Relaxed surfaces of YFe3 (R-3m)

Miller indices refer to the conventional cell with roughly a = 5.2 Å, c = 24.6 Å. A slab's termination, or an adsorbate's site, needn't be the most stable one. Unless it was free, the lattice is the bulk crystal's, which may come from another functional.

A (0001) slab (36 Fe and 12 Y atoms, net moment 83.2 μB), relaxed in r2SCAN:
48
Lattice="5.1875 0 0 0 8.9851 0 0 0 31.5447" pbc="T T F"
Fe 0 8.963 7.927
Y 2.594 1.534 8.154
Y 0 5.937 8.17
Fe 0 1.518 9.732
Fe 1.289 3.754 9.782
Fe 3.898 3.754 9.782
Fe 2.594 5.992 9.764
Fe 1.303 8.215 9.751
Fe 3.884 8.215 9.751
Fe 0 0.005 11.72
Y 2.594 1.496 11.677
Fe 0 3.017 11.702
Fe 2.594 4.501 11.72
Y 0 5.994 11.673
Fe 2.594 7.454 11.705
Fe 0 1.51 13.667
Fe 1.292 3.736 13.673
Fe 3.895 3.736 13.673
Fe 2.594 5.999 13.683
Fe 1.312 8.235 13.666
Fe 3.876 8.235 13.666
Y 2.594 1.496 15.167
Y 0 5.992 15.164
Fe 0 2.996 15.766
Fe 2.594 7.487 15.779
Y 0 0.002 16.378
Y 2.594 4.491 16.381
Fe 1.282 2.247 17.879
Fe 3.905 2.247 17.879
Fe 0 4.484 17.862
Fe 1.302 6.746 17.872
Fe 3.886 6.746 17.872
Fe 2.594 8.972 17.878
Fe 2.594 1.493 19.825
Fe 0 3.028 19.839
Fe 0 5.981 19.825
Fe 2.594 7.466 19.843
Y 0 0.002 19.867
Y 2.594 4.489 19.871
Fe 1.291 2.267 21.794
Fe 3.897 2.267 21.794
Fe 0 4.491 21.781
Fe 1.305 6.729 21.763
Fe 3.883 6.729 21.763
Fe 2.594 8.965 21.813
Y 2.594 4.545 23.375
Y 0 8.949 23.39
Fe 2.594 1.52 23.618

A (0001) slab (18 Fe and 6 Y atoms, net moment 41.7 μB), relaxed in r2SCAN with the first 9 atoms held:
24
Lattice="5.1875 0 0 -2.5938 4.4925 0 0 0 30.9466" pbc="T T F"
Fe 0 1.51 13.666
Fe -1.286 3.738 13.666
Fe 1.286 3.738 13.666
Y 2.594 1.498 15.174
Fe 0 2.995 15.772
Y 0 0 16.37
Fe -1.286 2.252 17.879
Fe 1.286 2.252 17.879
Fe 0 4.48 17.879
Fe 0 0 7.914
Y 2.594 1.498 8.107
Fe 0 1.505 9.745
Fe -1.29 3.74 9.745
Fe 1.29 3.74 9.745
Fe 0 0 11.723
Y 2.594 1.498 11.667
Fe 0 2.995 11.697
Fe 2.594 1.498 19.833
Y 0 0 19.856
Fe 0 2.995 19.851
Fe 2.594 0.001 21.777
Fe 1.298 2.246 21.777
Fe 3.889 2.246 21.777
Y 0 0 23.335

A (10-11) slab (54 Fe and 18 Y atoms, net moment 125.3 μB), relaxed in r2SCAN:
72
Lattice="5.1875 0 0 0 16.5185 0 0 0 28.5542" pbc="T T F"
Y 0 0.059 7.897
Y 0 12.947 8.131
Y 2.594 4.662 8.207
Fe 0 6.241 8.191
Fe 2.594 14.647 8.164
Fe 0 8.539 9.105
Fe 2.594 0.292 9.326
Fe 1.279 2.328 9.631
Fe 3.909 2.328 9.631
Fe 1.283 10.639 9.585
Fe 3.905 10.639 9.585
Fe 2.594 12.783 9.84
Fe 0 4.489 9.855
Fe 1.301 6.68 10.137
Fe 3.886 6.68 10.137
Fe 1.257 14.94 10.146
Fe 3.93 14.94 10.146
Fe 2.594 8.75 10.412
Fe 0 0.519 10.67
Y 2.594 4.22 11.439
Y 0 12.488 11.425
Fe 2.594 10.982 11.666
Fe 0 2.765 11.763
Y 0 9.071 12.003
Y 2.594 0.831 12.148
Fe 2.594 7.179 12.374
Fe 0 15.389 12.468
Y 0 5.681 12.686
Y 2.594 13.937 12.679
Fe 2.594 9.364 13.486
Fe 0 1.115 13.587
Fe 1.296 11.411 13.923
Fe 3.891 11.411 13.923
Fe 1.316 3.156 13.964
Fe 3.872 3.156 13.964
Fe 2.594 5.351 14.277
Fe 0 13.611 14.277
Fe 1.316 7.547 14.591
Fe 3.872 7.547 14.591
Fe 1.296 15.811 14.631
Fe 3.891 15.811 14.631
Fe 0 9.588 14.967
Fe 2.594 1.339 15.068
Y 0 5.022 15.868
Y 2.594 13.285 15.875
Fe 0 11.832 16.086
Fe 2.594 3.524 16.181
Y 2.594 9.872 16.406
Y 0 1.632 16.552
Fe 0 7.938 16.791
Fe 2.594 16.239 16.888
Y 2.594 6.483 17.116
Y 0 14.733 17.13
Fe 0 10.184 17.884
Fe 2.594 1.953 18.142
Fe 1.301 4.023 18.417
Fe 3.886 4.023 18.417
Fe 1.257 12.282 18.408
Fe 3.93 12.282 18.408
Fe 0 6.214 18.699
Fe 2.594 14.439 18.714
Fe 1.279 8.374 18.924
Fe 3.909 8.374 18.924
Fe 1.283 0.064 18.97
Fe 3.905 0.064 18.97
Fe 2.594 10.411 19.229
Fe 0 2.163 19.45
Y 2.594 6.041 20.347
Fe 0 4.462 20.364
Fe 2.594 12.574 20.39
Y 0 14.275 20.423
Y 0 10.644 20.657

A (01-12) slab (27 Fe and 9 Y atoms, net moment 63.2 μB), relaxed in r2SCAN:
36
Lattice="5.1875 0 0 0 8.6569 0 0 0 26.581" pbc="T T F"
Y 0 5.401 7.687
Fe 2.594 0.41 7.811
Fe 1.326 2.531 7.802
Fe 3.862 2.531 7.802
Fe 2.594 6.754 8.54
Fe 2.594 4.31 9.039
Y 0 8.654 9.147
Fe 2.594 1.823 9.779
Y 0 3.269 10.26
Fe 1.257 6.024 10.407
Fe 3.931 6.024 10.407
Fe 2.594 8.134 10.536
Fe 1.282 1.061 11.886
Fe 3.905 1.061 11.886
Fe 0 7.583 11.896
Y 2.594 3.868 12.083
Fe 0 5.258 12.614
Fe 0 2.774 13.29
Y 2.594 7.103 13.29
Fe 0 0.29 13.967
Y 2.594 1.68 14.498
Fe 1.282 4.488 14.695
Fe 3.905 4.488 14.695
Fe 0 6.622 14.685
Fe 2.594 6.071 16.045
Fe 1.257 8.182 16.174
Fe 3.931 8.182 16.174
Y 0 2.279 16.321
Fe 2.594 3.725 16.802
Y 0 5.551 17.434
Fe 2.594 1.239 17.542
Fe 2.594 7.451 18.041
Fe 1.326 3.017 18.779
Fe 3.862 3.017 18.779
Fe 2.594 5.138 18.77
Y 0 0.148 18.894

A (01-15) slab (72 Fe and 24 Y atoms, net moment 165.3 μB), relaxed in r2SCAN:
96
Lattice="10.3751 0 0 2.5938 11.047 0 0 0 28.5126" pbc="T T F"
Y 2.597 10.937 7.867
Fe 6.399 8.007 8.117
Fe 9.166 8.016 8.11
Fe 11.64 8.031 8.149
Fe 3.922 8.024 8.154
Y 5.18 5.412 8.385
Y 10.381 5.433 8.374
Fe 5.177 9.974 8.884
Fe 10.387 9.979 8.886
Fe 2.471 1.375 9.13
Fe 7.913 1.38 9.125
Fe 2.609 4.005 9.419
Fe 7.769 4.05 9.419
Fe 2.593 6.478 9.636
Fe 7.782 6.559 9.611
Fe 7.781 9.155 9.686
Y 5.189 2.367 9.79
Fe 2.594 8.942 9.912
Y 10.375 2.584 9.988
Fe 3.864 10.972 10.678
Fe 6.443 10.953 10.718
Fe 9.115 10.956 10.715
Fe 11.704 10.977 10.674
Y 5.207 7.948 10.959
Y 10.353 7.949 10.955
Fe 3.924 5.021 11.193
Fe 6.454 5.032 11.19
Fe 1.279 5.056 11.209
Fe 9.094 5.067 11.206
Y 2.608 2.422 11.913
Y 7.767 2.428 11.909
Fe 2.604 6.98 12.06
Fe 7.769 6.955 12.079
Fe 7.779 9.43 12.225
Fe 2.598 9.446 12.313
Fe 5.186 0.974 12.589
Fe 10.376 0.975 12.631
Fe 5.189 3.495 12.908
Fe 10.374 3.516 12.948
Fe 5.192 5.927 13.141
Fe 10.37 5.935 13.144
Y 5.183 10.539 13.327
Y 10.38 10.536 13.306
Fe 3.903 7.895 13.94
Fe 6.473 7.889 13.938
Fe 9.078 7.892 13.931
Fe 11.67 7.897 13.934
Y 2.598 4.961 14.251
Y 7.777 4.953 14.262
Fe 1.297 2.022 14.581
Fe 3.902 2.025 14.574
Fe 6.472 2.019 14.572
Fe 9.08 2.016 14.578
Y 2.589 10.425 15.206
Y 7.786 10.422 15.186
Fe 5.183 3.987 15.372
Fe 10.38 3.979 15.369
Fe 5.186 6.419 15.604
Fe 10.376 6.398 15.565
Fe 5.189 8.94 15.923
Fe 10.374 8.939 15.882
Fe 7.777 0.468 16.199
Fe 2.596 0.484 16.288
Fe 2.606 2.959 16.434
Fe 7.771 2.934 16.453
Y 2.608 7.485 16.604
Y 7.767 7.492 16.599
Fe 1.281 4.847 17.307
Fe 3.921 4.882 17.323
Fe 6.451 4.893 17.32
Fe 9.096 4.858 17.304
Y 5.168 1.966 17.554
Y 10.397 1.965 17.557
Fe 3.854 10.005 17.798
Fe 6.525 10.008 17.795
Fe 9.105 9.989 17.835
Fe 11.64 9.984 17.839
Y 10.375 7.33 18.525
Fe 7.781 0.972 18.601
Y 5.186 7.547 18.723
Fe 2.594 0.759 18.827
Fe 2.593 3.355 18.902
Fe 7.782 3.436 18.877
Fe 2.606 5.864 19.093
Fe 7.766 5.909 19.094
Fe 2.463 8.534 19.388
Fe 7.904 8.539 19.382
Fe 2.581 10.981 19.627
Fe 7.792 10.987 19.629
Y 5.195 4.502 20.127
Y 10.369 4.481 20.138
Fe 1.209 1.898 20.403
Fe 3.976 1.907 20.396
Fe 6.453 1.89 20.358
Fe 9.11 1.883 20.364
Y 10.371 10.024 20.646
